Relaxed structures: amorphous SiO2/HfO2 with an oxide layer of 75% Bi and 25% Sn

Each slab has the added oxide between SiO2 below and HfO2 above. Learned potentials melted, quenched and relaxed it. DFT then relaxed only its middle, for up to 12 steps.

A slab (Bi6Hf24O109Si24Sn2), relaxed in r2SCAN:
165
Lattice="10.5 0 0 0 10.5 0 0 0 29" pbc="T T F"
O 1.002 2.716 5.041
O 2.104 0.169 5.104
O 2.278 7.878 5.063
O 9.487 4.816 5.158
O 1.642 5.239 5.17
O 3.65 2.209 5.306
O 10.461 9.365 5.365
Si 0.465 4.179 5.583
Si 1.547 9.244 5.645
Si 2.14 1.703 5.656
O 4.192 6.049 5.748
O 9.032 7.354 5.749
O 7.857 9.764 5.712
O 6.905 5.936 5.806
Si 2.596 6.413 5.768
O 5.622 3.816 5.905
Si 8.516 5.862 6.019
O 6.033 1.217 6.078
Si 9.152 8.893 6.177
Si 4.952 2.414 6.254
Si 5.515 5.344 6.421
Si 6.982 0.121 6.78
O 0.287 3.91 7.173
O 1.738 9.137 7.248
O 2.01 1.713 7.292
O 2.138 6.531 7.323
O 8.753 5.523 7.583
O 6.092 9.52 7.61
O 8.085 0.843 7.763
O 4.447 2.524 7.804
O 9.304 9.105 7.812
O 5.449 5.414 8.057
Si 2.284 7.912 8.145
O 3.814 0.083 8.172
Si 3.244 1.565 8.334
Si 9.769 4.477 8.273
O 3.886 8.082 8.394
Si 4.805 9.402 8.581
Si 8.866 10.339 8.757
O 9.139 3.307 9.123
O 0.034 5.524 9.272
O 10.091 0.547 9.504
O 1.424 7.823 9.493
Si 5.666 4.958 9.652
O 2.79 1.851 9.832
O 6.702 3.672 9.861
O 7.809 9.893 9.898
O 5.359 9.245 10.105
Si 0.501 6.69 10.238
Si 8.2 3.41 10.446
O 6.359 6.231 10.444
O 4.344 4.555 10.485
Si 9.872 1.058 11.047
O 9.87 7.586 11.001
Si 6.716 9.479 10.999
O 8.536 1.987 11.167
O 1.43 6.033 11.339
Si 2.327 1.625 11.375
O 8.626 4.633 11.419
O 0.707 1.835 11.477
O 7.585 8.226 11.788
Bi 3.295 8.683 11.808
O 2.649 0.144 11.911
O 9.604 10.186 11.877
Si 9.235 8.635 12.053
Sn 7.288 5.852 12.158
O 6.214 10.336 12.228
O 3.077 2.663 12.348
Sn 4.159 4.287 12.498
O 3.357 6.049 12.839
Si 1.763 6.362 12.901
O 6.01 4.687 13.137
O 1.757 7.989 13.189
O 9.447 8.401 13.608
O 4.319 8.759 13.609
O 0.581 5.621 13.703
O 7.96 6.154 14.062
Bi 6.357 9.539 14.271
O 6.969 0.989 14.52
O 3.696 4.1 14.571
O 8.222 3.378 14.939
Bi 9.868 6.827 14.859
Bi 2.839 1.545 15.061
O 1.068 2.524 15.091
Hf 3.148 8.588 15.322
O 2.629 6.581 15.405
O 1.939 10.068 15.467
Si 7.377 2.111 15.557
Hf 7.011 4.919 15.566
Si 3.685 5.373 15.565
O 5.184 6.136 15.643
O 4.789 9.937 15.736
O 6.049 3.061 15.937
Bi 10.269 3.152 16.598
O 8.276 1.532 16.805
O 8.546 5.457 16.816
O 3.448 1.669 17.196
O 3.631 4.817 17.151
O 3.66 8.288 17.346
O 8.887 8.157 17.421
Bi 10.239 10.047 17.375
O 0.842 5.008 17.494
O 1.002 8.103 17.456
O 6.177 4.903 17.614
O 6.173 8.332 17.562
O 0.723 1.531 17.66
O 5.95 1.303 17.799
Hf 4.938 3.086 17.811
Hf 4.958 10.04 17.817
Hf 4.98 6.653 17.875
Hf 10.142 6.612 17.952
O 8.685 3.19 18.896
Hf 2.189 1.494 18.994
Hf 7.622 1.47 18.965
Hf 2.202 4.812 19.025
Hf 2.289 8.363 19.008
Hf 7.611 8.399 19.019
O 8.692 10.251 18.955
Hf 7.622 4.835 19.085
O 3.417 10.177 19.07
O 3.501 3.194 19.213
O 3.465 6.55 19.172
O 8.756 6.52 19.386
O 0.947 10.034 19.371
O 6.2 3.171 19.485
O 0.958 6.625 19.54
O 6.214 6.649 19.488
O 6.221 9.987 19.502
O 1.047 3.188 19.575
O 7.371 1.371 21.138
O 7.374 4.878 21.141
O 2.124 8.368 21.15
O 7.372 8.37 21.145
O 2.124 1.375 21.15
O 2.127 4.873 21.157
O 4.844 1.364 21.338
O 10.1 1.374 21.34
O 4.849 4.867 21.347
O 10.101 4.87 21.344
O 4.848 8.364 21.344
O 10.099 8.372 21.338
Hf 0.717 3.122 21.639
Hf 5.96 3.116 21.622
Hf 0.718 6.621 21.635
Hf 5.966 6.617 21.632
Hf 0.715 10.121 21.63
Hf 5.962 10.116 21.627
Hf 3.38 1.363 22.735
Hf 8.627 1.371 22.724
Hf 3.383 4.864 22.74
Hf 8.627 4.87 22.727
Hf 3.38 8.363 22.735
Hf 8.63 8.371 22.727
O 2.088 3.115 23.113
O 7.335 3.123 23.09
O 2.088 6.623 23.112
O 7.337 6.622 23.106
O 2.088 10.12 23.101
O 7.336 10.127 23.096
O 4.531 3.11 23.157
O 9.775 3.119 23.159
O 4.531 6.612 23.162
O 9.777 6.623 23.153
O 4.531 10.113 23.16
O 9.777 10.121 23.153

A slab (Bi6Hf24O109Si24Sn2), relaxed in r2SCAN:
165
Lattice="10.5 0 0 0 10.5 0 0 0 30" pbc="T T F"
O 3.56 4.599 5.411
O 1.228 3.155 5.614
O 5.62 2.829 5.737
O 6.222 5.467 5.665
O 1.014 5.761 5.764
O 0.452 0.403 6.008
O 6.392 0.08 6.122
Si 5.069 4.354 6.058
Si 2.032 4.522 6.063
O 8.871 6.285 6.079
O 6.923 8.059 6.186
O 0.21 8.219 6.269
Si 7.275 6.494 6.42
Si 0.953 1.858 6.575
Si 10.4 6.647 6.565
Si 6.131 1.59 6.689
Si 10.399 9.663 6.941
Si 7.186 9.444 7.001
O 8.786 9.761 7.112
O 2.431 1.623 7.184
O 7.603 1.926 7.248
O 10.278 2.245 7.629
O 4.848 4.446 7.664
O 2.263 4.556 7.675
O 5.017 1.381 7.843
O 8.531 4.134 8.004
O 7.056 6.276 8.012
Si 8.781 2.547 8.136
O 0.083 6.417 8.175
Si 3.51 1.493 8.377
O 0.661 9.747 8.387
O 6.623 9.384 8.536
Si 3.548 4.322 8.634
Si 7.683 5.137 8.943
O 3.064 0.186 9.186
O 3.448 2.837 9.281
Si 10.445 5.579 9.575
Si 1.54 10.337 9.607
O 8.906 2.116 9.695
O 0.296 3.961 9.822
O 3.461 5.415 9.838
O 6.632 4.315 9.877
O 8.859 5.723 9.961
O 0.908 1.257 10.083
Si 6.091 9.484 10.05
O 4.627 8.803 10.214
Si 10.363 2.46 10.361
O 6.032 0.534 10.524
O 1.024 6.344 10.503
O 1.877 9.288 10.775
Si 2.54 6.055 11.025
O 7.171 8.709 10.988
Si 3.42 8.94 11.319
Si 6.272 3.89 11.435
O 4.914 3.03 11.632
O 3.184 7.362 11.729
O 10.28 2.435 11.986
O 7.362 2.822 12.1
O 2.347 5.001 12.245
O 6.375 5.3 12.228
Bi 5.617 1.152 12.427
Si 7.678 8.653 12.512
O 3.825 10.013 12.454
O 9.089 7.815 12.555
Bi 9.047 3.802 13.11
O 7.855 10.158 13.147
Bi 1.73 1.978 13.346
O 6.649 7.9 13.502
Si 1.629 5.264 13.678
O 0.595 6.526 13.717
O 0.794 3.91 13.949
O 0.561 0.346 13.952
Sn 6.612 5.973 14.047
Si 9.627 7.201 13.96
O 8.602 6.042 14.498
O 2.824 5.542 14.71
O 9.029 2.684 14.899
Bi 8.938 0.042 15.004
O 6.34 4.209 14.977
O 9.795 8.447 14.996
Bi 1.534 9.28 15.183
O 5.257 6.713 15.264
O 2.159 2.204 15.418
Si 3.782 6.262 15.768
O 3.417 10.418 15.861
O 3.255 7.716 16.214
Bi 5.158 9.002 16.154
O 4.676 2.128 16.307
Si 3.211 1.477 16.357
Hf 9.149 3.493 16.721
O 7.363 9.914 16.684
O 0.548 10.314 16.732
Hf 5.878 3.597 16.776
O 4.119 5.134 16.903
O 0.04 4.881 16.975
O 7.667 4.764 17.288
O 7.451 2.262 17.367
O 2.67 1.35 17.925
O 9.896 2.286 18.195
O 4.832 9.051 18.275
Sn 7.573 0.352 18.413
Hf 0.659 0.68 18.541
O 2.315 6.929 18.553
O 9.213 7.021 18.623
Hf 0.603 5.707 18.651
O 5.702 1.012 18.825
O 5.095 3.797 18.818
O 5.87 6.465 18.8
Hf 3.772 5.383 18.91
O 9.494 10.056 19.028
Hf 7.722 5.614 19.099
O 2.086 4.473 19.185
Hf 3.888 0.214 19.257
O 1.91 9.829 19.406
O 9.714 4.703 19.703
O 7.264 9.272 19.717
Hf 5.697 8.056 20.04
Hf 9.132 8.314 20.103
Hf 5.888 2.568 20.164
Hf 9.33 2.825 20.206
O 7.398 3.987 20.218
Hf 2.384 8.077 20.206
O 7.709 1.491 20.407
O 0.357 1.562 20.529
O 0.51 7.253 20.535
O 3.982 6.665 20.587
O 4.102 9.256 20.627
O 4.117 1.613 20.662
O 7.577 6.99 20.683
O 2.285 2.794 22.286
O 5.788 2.797 22.283
O 9.279 2.8 22.287
O 2.301 8.043 22.279
O 5.795 8.046 22.279
O 9.287 8.048 22.285
O 2.29 0.268 22.475
O 5.794 0.271 22.474
O 9.292 0.27 22.477
O 2.293 5.516 22.478
O 5.794 5.518 22.481
O 9.293 5.522 22.488
Hf 0.541 1.384 22.768
Hf 4.042 1.385 22.763
Hf 7.542 1.389 22.766
Hf 0.546 6.631 22.768
Hf 4.045 6.634 22.765
Hf 7.542 6.637 22.771
Hf 2.291 4.048 23.871
Hf 5.79 4.048 23.871
Hf 9.289 4.049 23.875
Hf 2.296 9.296 23.864
Hf 5.794 9.299 23.863
Hf 9.293 9.3 23.868
O 0.535 2.752 24.241
O 4.04 2.754 24.238
O 7.534 2.755 24.244
O 0.55 8.002 24.235
O 4.049 8.005 24.236
O 7.539 8.007 24.243
O 0.545 5.194 24.301
O 4.039 5.197 24.296
O 7.54 5.199 24.3
O 0.543 10.443 24.294
O 4.043 10.447 24.288
O 7.545 10.449 24.291

A slab (Bi6Hf24O109Si24Sn2), relaxed in r2SCAN:
165
Lattice="10.5 0 0 0 10.5 0 0 0 30" pbc="T T F"
O 8.038 7.598 5.484
O 9.515 9.741 5.507
O 1.297 8.131 5.57
O 1.598 0.231 5.734
O 1.614 5.299 5.687
O 8.597 4.931 5.87
O 2.584 2.646 5.984
O 6.602 9.758 5.963
Si 8.099 9.102 6.114
Si 0.568 9.525 6.067
O 4.185 0.449 6.445
Si 8.619 6.443 6.448
Si 1.216 6.733 6.41
O 0.085 3.268 6.482
Si 1.607 3.85 6.492
Si 2.69 1.112 6.567
O 10.165 6.702 6.85
Si 9.147 3.828 6.945
O 7.977 2.748 7.111
Si 5.559 10.349 7.103
O 2.138 6.81 7.745
O 8.351 9.051 7.726
O 0.426 9.484 7.694
O 6.371 1.012 7.85
O 7.773 6.522 7.821
O 2.039 4.202 8.01
O 2.243 1.185 8.136
O 9.152 0.88 8.311
Si 7.746 1.691 8.307
O 5.19 9.317 8.335
O 9.245 4.48 8.454
Si 9.56 9.828 8.481
Si 2.451 5.575 8.758
Si 8.066 5.465 9.001
O 4.051 5.562 9.004
O 6.657 4.666 9.081
O 4.324 0.965 9.636
Si 2.764 1.37 9.648
Si 4.973 9.981 9.782
O 7.519 2.135 9.86
Si 5.369 5.194 9.983
O 1.392 5.807 9.954
O 9.628 9.429 10.045
O 2.643 2.889 10.156
O 8.499 6.134 10.379
O 6.377 10.316 10.471
O 4.003 9.069 10.696
O 2.103 0.395 10.785
O 5.965 6.454 10.872
Si 7.069 1.155 11.062
O 5.084 4.064 11.138
Si 1.143 5.376 11.488
Si 7.468 6.767 11.471
O 7.667 8.375 11.513
Si 8.86 9.464 11.47
Si 2.425 3.466 11.653
O 0.801 3.74 11.742
Si 2.96 9.827 11.707
O 8.332 0.47 11.826
O 2.714 5.077 11.966
O 6.09 1.889 12.106
O 0.167 6.372 12.205
O 1.921 8.748 12.311
Si 5.025 3.072 12.417
O 3.441 2.624 12.584
O 9.806 9.051 12.705
O 7.851 6.192 12.922
O 3.815 10.488 12.908
Si 0.764 9.022 13.411
O 5.335 3.587 13.922
Sn 9.61 6.425 13.873
O 1.011 10.435 14.145
Bi 5.306 9.694 14.221
O 0.648 7.762 14.447
O 10.087 4.68 14.695
O 5.798 1.11 14.89
Si 5.814 2.711 15.219
O 7.379 3.088 15.46
O 8.56 6.85 15.516
O 3.673 9.584 15.543
Bi 2.312 0.696 15.569
Bi 1.197 4.336 15.982
O 6.63 9.391 16.3
Bi 2.129 7.88 16.436
Bi 7.933 0.603 16.638
O 4.995 2.893 16.605
Bi 8.233 4.629 16.571
O 3.587 6.279 16.753
O 0.611 6.142 16.88
O 1.278 10.036 16.921
Sn 7.783 7.862 17.042
O 10.307 3.241 17.075
O 6.576 6.211 17.135
O 9.125 9.411 17.251
Hf 4.848 6.484 18.181
O 7.156 3.69 18.364
O 3.831 8.402 18.403
O 6.691 0.83 18.485
O 4.081 0.975 18.548
O 9.333 1.188 18.573
Hf 5.29 2.731 18.622
O 1.566 4.482 18.738
O 1.171 8.084 18.665
O 6.41 8.182 18.717
Hf 0.168 10.029 18.673
O 1.327 1.249 18.793
O 4.53 4.58 18.794
O 8.932 7.231 18.773
Hf 0.264 6.209 18.861
Hf 5.147 9.838 19.018
Hf 0.051 2.868 19.119
O 9.496 4.745 19.339
O 3.799 6.477 20.131
O 9.06 9.671 20.108
Hf 7.988 0.975 20.177
Hf 2.725 1.112 20.215
Hf 7.753 4.297 20.206
Hf 2.925 4.565 20.207
Hf 2.626 8.142 20.184
Hf 7.754 8.077 20.23
O 3.888 2.77 20.283
O 3.863 9.812 20.54
O 6.507 2.647 20.601
O 9.069 2.662 20.56
O 6.928 6.181 20.627
O 1.297 9.838 20.571
O 1.387 2.838 20.734
O 1.28 6.354 20.652
O 6.542 9.819 20.671
O 2.505 1.021 22.321
O 7.755 1.021 22.325
O 2.502 4.521 22.323
O 7.754 4.521 22.327
O 2.505 8.021 22.32
O 7.756 8.02 22.326
O 5.227 1.021 22.518
O 10.476 1.021 22.514
O 5.225 4.519 22.517
O 10.475 4.522 22.518
O 5.229 8.02 22.517
O 10.476 8.022 22.517
Hf 1.091 2.772 22.805
Hf 6.342 2.771 22.81
Hf 1.09 6.273 22.804
Hf 6.341 6.269 22.808
Hf 1.092 9.771 22.802
Hf 6.343 9.771 22.807
Hf 3.755 1.019 23.907
Hf 9.007 1.02 23.909
Hf 3.754 4.519 23.908
Hf 9.005 4.52 23.911
Hf 3.755 8.02 23.904
Hf 9.006 8.021 23.91
O 2.459 2.773 24.279
O 4.901 2.77 24.334
O 7.711 2.773 24.285
O 10.153 2.769 24.331
O 2.458 6.276 24.278
O 4.9 6.269 24.33
O 7.709 6.272 24.284
O 10.152 6.271 24.332
O 2.46 9.774 24.277
O 4.902 9.769 24.33
O 7.71 9.773 24.283
O 10.153 9.771 24.33

A slab (Bi6Hf24O109Si24Sn2), relaxed in r2SCAN:
165
Lattice="10.5 0 0 0 10.5 0 0 0 30" pbc="T T F"
O 6.117 7.909 5.516
O 3.55 8.438 5.455
O 0.806 8.001 5.649
O 8.722 7.001 5.687
O 2.307 5.9 5.896
O 5.354 0.035 6.114
Si 2.321 7.546 6.077
Si 4.986 8.916 6.141
O 6.654 5.325 6.157
Si 7.18 6.887 6.247
O 6.625 2.439 6.519
Si 10.06 7.42 6.553
Si 6.469 0.862 7.039
O 7.717 10.283 6.983
O 0.992 3.598 7.09
Si 6.401 3.985 7.1
Si 1.484 5.181 7.144
O 0.138 6.085 7.314
O 9.618 8.591 7.605
O 4.889 4.062 7.669
O 7.299 7.582 7.733
O 2.421 7.739 7.692
O 4.834 8.659 7.748
Si 8.091 9.01 7.97
O 7.447 4.266 8.299
Si 1.266 2.675 8.425
O 2.571 5.163 8.37
O 0.709 1.144 8.537
Si 3.432 8.661 8.542
O 2.777 10.134 8.534
O 2.889 2.609 8.616
O 6.251 1.048 8.664
Si 3.678 4.028 8.736
Si 1.626 0.199 9.532
O 7.747 9.482 9.463
O 0.528 3.475 9.658
Si 7.389 4.873 9.802
Si 6.871 0.256 9.952
O 3.969 8.372 10.031
O 5.989 5.612 10.139
O 8.59 5.918 10.071
O 0.817 9.485 10.245
O 4.08 4.035 10.271
O 2.256 1.03 10.765
O 7.885 1.141 10.811
O 7.528 3.682 10.866
O 5.655 10.232 10.919
Si 4.788 5.179 11.146
Si 5.018 8.762 11.21
Si 0.421 3.685 11.26
O 3.654 6.309 11.363
O 9.714 7.825 11.434
Si 9.319 6.262 11.477
O 0.066 5.23 11.636
O 6.237 7.766 11.578
Si 8.141 2.465 11.712
Si 0.459 8.825 11.691
O 9.747 2.721 11.883
O 1.861 3.349 11.929
Si 2.724 1.95 12.016
O 4.328 2.106 12.09
O 1.619 7.782 12.198
Si 3.119 7.314 12.507
O 4.066 8.671 12.547
O 5.262 4.708 12.606
O 8.37 6.087 12.803
O 0.178 9.88 12.87
O 7.37 2.284 13.115
Sn 7.009 7.383 13.337
O 2.289 1.31 13.423
Bi 5.565 1.328 13.584
O 3.197 6.452 13.883
O 7.324 9.046 14.23
Sn 4.377 4.793 14.376
Hf 1.105 0.179 14.48
O 5.939 6.221 14.674
O 2.036 8.97 14.762
O 4.951 2.869 14.903
Bi 1.246 7.045 15.227
O 10.127 0.378 15.822
O 3.051 4.284 15.753
O 9.646 7.596 15.784
O 2.307 1.076 16.149
Bi 8.439 9.383 16.169
Si 5.791 6.571 16.34
O 4.465 7.4 16.491
Hf 3.662 2.502 16.637
Bi 8.735 5.755 16.7
O 7.2 7.316 16.684
Bi 3.495 9.319 16.701
O 5.029 0.895 16.903
O 5.79 5.049 16.9
O 1.755 7.865 17.016
Bi 0.511 0.983 17.995
O 10.229 6.129 18.279
O 10.053 9.427 18.341
O 4.702 2.901 18.404
O 2.205 2.95 18.385
O 9.96 3.046 18.396
O 7.578 10.213 18.361
O 7.764 5.617 18.563
O 2.297 9.661 18.607
Hf 6.033 0.994 18.675
O 7.211 2.721 18.682
Hf 6.032 4.461 18.909
O 2.159 6.095 18.854
Hf 0.891 7.928 18.887
O 5.127 9.317 18.888
Hf 0.849 4.442 19.008
O 5.27 6.542 19.107
Si 5.645 8.006 19.72
O 9.799 0.981 20.032
Hf 8.689 9.8 19.997
O 4.596 1.012 20.133
Hf 3.355 2.686 20.132
Hf 8.663 2.686 20.108
Hf 8.742 6.114 20.23
O 4.531 4.438 20.35
Hf 3.489 6.183 20.295
O 9.724 7.879 20.258
Hf 3.394 9.845 20.276
O 7.123 8.031 20.416
O 9.884 4.497 20.459
O 2.14 1.007 20.649
O 7.308 0.951 20.618
O 1.991 8.024 20.619
O 2.016 4.341 20.675
O 7.258 4.487 20.669
O 4.485 8.022 20.864
O 3.147 2.729 22.303
O 8.396 2.727 22.301
O 3.147 6.218 22.301
O 8.396 6.224 22.301
O 3.15 9.719 22.297
O 8.402 9.721 22.3
O 0.617 2.722 22.492
O 5.867 2.724 22.495
O 0.618 6.221 22.492
O 5.868 6.221 22.497
O 0.622 9.722 22.499
O 5.873 9.72 22.489
Hf 1.734 0.973 22.782
Hf 6.985 0.974 22.777
Hf 1.737 4.473 22.784
Hf 6.986 4.473 22.783
Hf 1.737 7.971 22.779
Hf 6.988 7.971 22.783
Hf 4.399 2.722 23.888
Hf 9.648 2.722 23.886
Hf 4.399 6.22 23.889
Hf 9.65 6.221 23.886
Hf 4.402 9.719 23.881
Hf 9.649 9.721 23.888
O 0.293 0.973 24.311
O 3.102 0.974 24.253
O 5.544 0.969 24.302
O 8.35 0.976 24.254
O 0.297 4.469 24.309
O 3.103 4.479 24.262
O 5.547 4.468 24.313
O 8.354 4.479 24.259
O 0.299 7.969 24.309
O 3.106 7.972 24.251
O 5.549 7.973 24.309
O 8.356 7.974 24.258

A slab (Bi6Hf24O109Si24Sn2), relaxed in r2SCAN:
165
Lattice="10.5 0 0 0 10.5 0 0 0 30" pbc="T T F"
O 10.174 3.996 5.453
O 0.719 6.55 5.521
O 10.313 9.225 5.613
O 9.475 1.37 5.844
O 7.575 3.194 5.755
O 2.319 4.42 5.831
O 6.128 1.006 5.931
O 4.923 3.544 6.105
Si 0.816 5 6.085
Si 9.132 2.937 6.161
Si 0.765 8.012 6.224
O 2.261 8.677 6.284
Si 6.217 2.586 6.432
O 4.152 6.164 6.373
Si 10.264 0.127 6.497
O 5.412 8.695 6.507
Si 3.755 4.588 6.604
O 3.888 0.28 6.684
O 1.303 0.606 6.713
Si 5.433 10.312 6.825
Si 2.505 10.096 7.086
Si 4.936 7.294 7.25
O 0.504 5.069 7.683
O 6.242 6.45 7.697
O 9.269 3.171 7.765
O 0.287 7.834 7.769
O 9.679 10.195 7.96
O 6.409 2.52 8.057
O 8.171 8.088 8.118
O 3.454 4.271 8.168
O 6.099 10.469 8.308
Si 9.619 8.668 8.518
Si 9.75 4.507 8.55
O 4.032 7.667 8.554
O 8.523 5.543 8.677
Si 7.463 6.754 8.69
O 2.544 9.824 8.678
Si 6.594 1.3 9.118
Si 3.103 8.561 9.421
O 8.133 1.247 9.613
Bi 10.195 1.713 9.767
Si 3.421 4.573 9.818
O 10.159 3.839 9.931
O 9.729 8.825 10.107
O 2.362 5.789 10.169
O 6.849 6.843 10.179
O 5.76 1.412 10.45
O 4.832 5.195 10.36
O 2.813 3.25 10.55
O 2.862 8.614 10.921
O 0.069 6.605 10.952
Si 5.758 6.236 11.268
Si 1.384 5.847 11.502
Si 9.936 8.008 11.531
O 0.673 1.82 11.6
O 4.959 7.577 11.791
O 4.59 10.277 11.837
Si 1.778 2.967 11.861
Si 5.622 1.058 12.053
O 1.081 4.409 12.102
Si 4.038 8.836 12.124
O 0.587 8.871 12.298
O 5 2.472 12.477
O 8.727 7.65 12.482
O 6.38 5.597 12.584
O 1.997 6.727 12.704
O 6.697 0.561 13.118
O 2.554 2.551 13.186
Si 1.624 8.172 13.339
O 3.109 8.866 13.43
Si 4.051 2.994 13.676
O 4.124 4.593 13.723
Bi 8.655 5.806 13.657
Sn 5.611 5.567 14.621
O 10.481 5.89 14.692
O 1.018 8.263 14.803
O 4.429 2.124 14.97
O 7.283 6.68 15.013
Bi 6.558 0.742 15.418
O 6.483 4.054 15.548
O 2.112 0.473 15.557
O 4.395 6.678 15.711
Si 0.365 7.035 15.766
O 7.362 9.412 15.85
Bi 0.037 0.62 16.238
O 2.862 3.835 16.22
O 9.555 7.639 16.386
Bi 3.03 9.07 16.366
O 4.762 0.114 16.54
Hf 3.128 1.915 16.551
O 1.617 6.696 16.719
Hf 3.266 5.513 16.976
Hf 7.685 7.797 17.021
O 1.048 2.2 17.18
O 8.716 3.233 17.387
O 0.863 9.652 17.423
Hf 6.887 3.94 17.512
O 5.042 4.958 17.88
O 7.663 5.806 17.915
O 3.704 1.539 18.436
O 6.626 1.554 18.358
O 6.276 8.655 18.39
O 3.63 9.082 18.392
O 9.579 1.023 18.621
Sn 10.278 3.036 18.599
O 8.755 8.557 18.654
Hf 5.293 10.464 18.732
O 10.121 5.052 18.938
O 2.885 5.367 18.941
Hf 10.471 9.575 19.263
O 6.603 4.011 19.651
O 1.145 7.936 19.664
O 1.309 3.067 19.875
Hf 4.845 5.173 19.9
Hf 7.974 1.373 19.984
Hf 8.201 5.271 19.97
O 1.564 0.02 20.106
Hf 2.74 1.764 20.208
Bi 1.229 5.696 20.205
Hf 7.455 8.396 20.213
Hf 2.884 8.741 20.209
O 6.523 6.57 20.266
O 6.651 10.335 20.292
O 8.995 3.199 20.451
O 4.078 10.449 20.593
O 4.027 3.406 20.673
O 3.889 6.983 20.669
O 9.078 6.952 20.712
O 9.139 10.259 20.703
O 2.676 1.639 22.302
O 7.927 1.641 22.306
O 2.668 5.125 22.305
O 7.918 5.125 22.306
O 2.675 8.629 22.303
O 7.927 8.628 22.305
O 5.202 1.634 22.499
O 10.451 1.63 22.496
O 5.194 5.133 22.506
O 10.444 5.127 22.501
O 5.197 8.63 22.5
O 10.451 8.625 22.493
Hf 4.08 3.381 22.791
Hf 9.327 3.377 22.792
Hf 4.081 6.88 22.792
Hf 9.332 6.876 22.789
Hf 4.086 10.383 22.788
Hf 9.337 10.377 22.786
Hf 1.418 1.63 23.884
Hf 6.669 1.633 23.889
Hf 1.413 5.125 23.888
Hf 6.664 5.13 23.892
Hf 1.417 8.626 23.884
Hf 6.667 8.63 23.886
O 0.263 3.377 24.318
O 2.704 3.379 24.262
O 5.513 3.381 24.32
O 7.954 3.381 24.267
O 0.266 6.878 24.317
O 2.705 6.878 24.259
O 5.516 6.885 24.322
O 7.957 6.878 24.257
O 0.27 10.375 24.311
O 2.709 10.382 24.253
O 5.52 10.381 24.314
O 7.96 10.382 24.253
